Relaxed surfaces of La2SnS5 (Pbam)

Miller indices refer to the conventional cell with roughly a = 7.9 Å, b = 11.2 Å, c = 4.0 Å. A slab's termination, or an adsorbate's site, needn't be the most stable one. Unless it was free, the lattice is the bulk crystal's, which may come from another functional.

A (100) slab (8 La, 20 S and 4 Sn atoms), relaxed in r2SCAN+rVV10:
32
Lattice="4.0174 0 0 0 11.2999 0 0 0 30.5033" pbc="T T F"
S 2.009 4.659 7.89
S 0 7.951 8.258
S 0 0.031 8.731
La 2.009 1.993 9.04
Sn 0 5.704 9.253
La 2.009 9.286 9.777
S 0 3.412 10.593
S 2.009 6.38 10.853
S 2.009 0.784 11.724
S 0 9.057 12.062
La 2.009 3.79 12.752
Sn 0 11.291 13.242
S 0 5.685 13.356
La 2.009 7.595 13.802
S 0 2.262 14.391
S 2.009 10.52 14.706
S 2.009 4.87 15.798
S 0 7.912 16.113
La 2.009 1.945 16.701
S 0 0.035 17.148
Sn 0 5.641 17.261
La 2.009 9.44 17.752
S 0 3.407 18.442
S 2.009 6.434 18.779
S 2.009 0.73 19.65
S 0 9.062 19.91
La 2.009 3.636 20.726
Sn 0 0.054 21.251
La 2.009 7.643 21.464
S 0 5.681 21.773
S 0 2.301 22.245
S 2.009 10.309 22.613

A (221) slab (20 La, 50 S and 10 Sn atoms), relaxed in r2SCAN+rVV10:
80
Lattice="11.2832 0 0 -5.5615 12.6297 0 0 0 27.3052" pbc="T T F"
S 0.692 0.751 7.725
La 3.651 3.992 8.031
S 0.864 4.284 7.966
S 2.677 1.2 8.159
S 6.368 5.172 8.296
S -3.428 8.434 8.374
S 3.218 6.874 8.535
S -0.097 7.844 8.523
Sn 8.014 1.241 8.602
La -1.643 5.589 8.698
La 1.891 9.662 8.831
Sn 5.657 7.567 8.952
S 4.763 9.974 8.99
S 5.62 1.935 9.292
La -3.797 11.269 9.329
S -0.809 10.888 9.419
La 0.848 2.486 10.17
S 9.113 2.963 10.183
S 2.238 12.125 10.478
S 3.464 3.959 10.835
S 5.493 12.608 11.005
Sn 5.333 0.015 11.087
La 6.533 4.196 11.117
S 0.211 5.552 11.086
S 8.38 6.366 11.107
La -1.061 8.52 11.149
Sn 2.659 6.34 11.172
S 5.174 7.133 11.342
S 1.939 8.749 11.523
S 2.923 0.573 11.721
S -3.71 9.672 11.94
La 4.62 10.122 11.982
La 9.252 1.273 12.729
S 6.228 1.7 12.795
S -0.494 10.879 13.044
S 0.601 2.683 13.266
S 8.656 4.224 13.588
La 7.362 7.187 13.641
La 3.601 2.955 13.664
Sn -0.16 5.071 13.653
S 5.481 5.071 13.653
S 2.307 5.918 13.717
Sn -2.941 11.386 13.653
S 2.701 11.386 13.653
S -0.921 7.46 14.039
S 5.895 11.893 14.261
S 4.734 8.442 14.51
La 1.711 8.869 14.577
La 6.343 0.02 15.323
S 3.39 0.47 15.365
S -3.244 9.569 15.584
S 9.023 1.393 15.782
S 5.789 3.009 15.964
Sn 8.304 3.803 16.133
La 0.741 1.622 16.156
S 2.583 3.777 16.198
S -0.531 4.59 16.219
La 4.43 5.946 16.188
Sn 5.629 10.127 16.218
S -0.092 10.164 16.301
S 7.499 6.183 16.47
S 3.163 10.647 16.827
S 1.85 7.179 17.122
La -1.169 7.656 17.135
S -5.073 11.884 17.886
S 5.343 8.207 18.013
La -2.085 11.502 17.976
S 6.2 0.168 18.315
Sn 5.306 2.575 18.353
La 9.072 0.48 18.475
La 1.322 4.553 18.607
Sn 2.949 8.901 18.704
S -0.224 2.298 18.782
S 7.745 3.268 18.77
S 3.108 1.709 18.932
S 4.595 4.97 19.009
S -2.997 8.942 19.146
S -1.184 5.859 19.339
La 7.312 6.15 19.274
S -1.012 9.391 19.58
